Relaxed surfaces of Bi2S3 (Pnma)

Miller indices refer to the conventional cell with roughly a = 11.2 Å, b = 4.0 Å, c = 11.1 Å. A slab's termination, or an adsorbate's site, needn't be the most stable one. Unless it was free, the lattice is the bulk crystal's, which may come from another functional.

A (100) slab (16 Bi and 24 S atoms), relaxed in r2SCAN+rVV10 with the first 22 atoms held:
40
Lattice="3.9892 0 0 0 11.0803 0 0 0 36.3493" pbc="T T F"
S 0.997 2.143 12.091
S 2.992 7.683 12.906
Bi 0.997 5.903 13.508
S 0.997 10.444 13.958
S 2.992 4.116 14.779
Bi 2.992 9.148 15.193
Bi 0.997 1.932 15.481
S 0.997 6.965 15.894
S 2.992 0.636 16.715
Bi 2.992 5.177 17.165
S 0.997 3.398 17.767
S 2.992 8.938 18.582
Bi 0.997 10.718 19.184
S 0.997 6.176 19.634
S 2.992 1.424 20.455
Bi 2.992 7.472 20.869
Bi 0.997 3.608 21.157
S 0.997 9.656 21.57
S 2.992 4.904 22.391
Bi 2.992 0.363 22.841
S 0.997 2.143 23.443
S 2.992 7.683 24.258
S 2.992 8.968 7.131
Bi 0.997 10.595 7.89
S 0.997 6.054 8.09
S 2.992 1.455 9.086
Bi 2.992 7.273 9.305
Bi 0.997 3.575 9.853
S 0.997 9.628 10.241
S 2.992 4.913 11.039
Bi 2.992 0.333 11.456
Bi 0.997 5.873 24.893
S 0.997 10.453 25.31
S 2.992 4.088 26.108
Bi 2.992 9.115 26.496
Bi 0.997 1.733 27.044
S 0.997 6.995 27.263
S 2.992 0.514 28.259
Bi 2.992 5.055 28.459
S 0.997 3.428 29.218
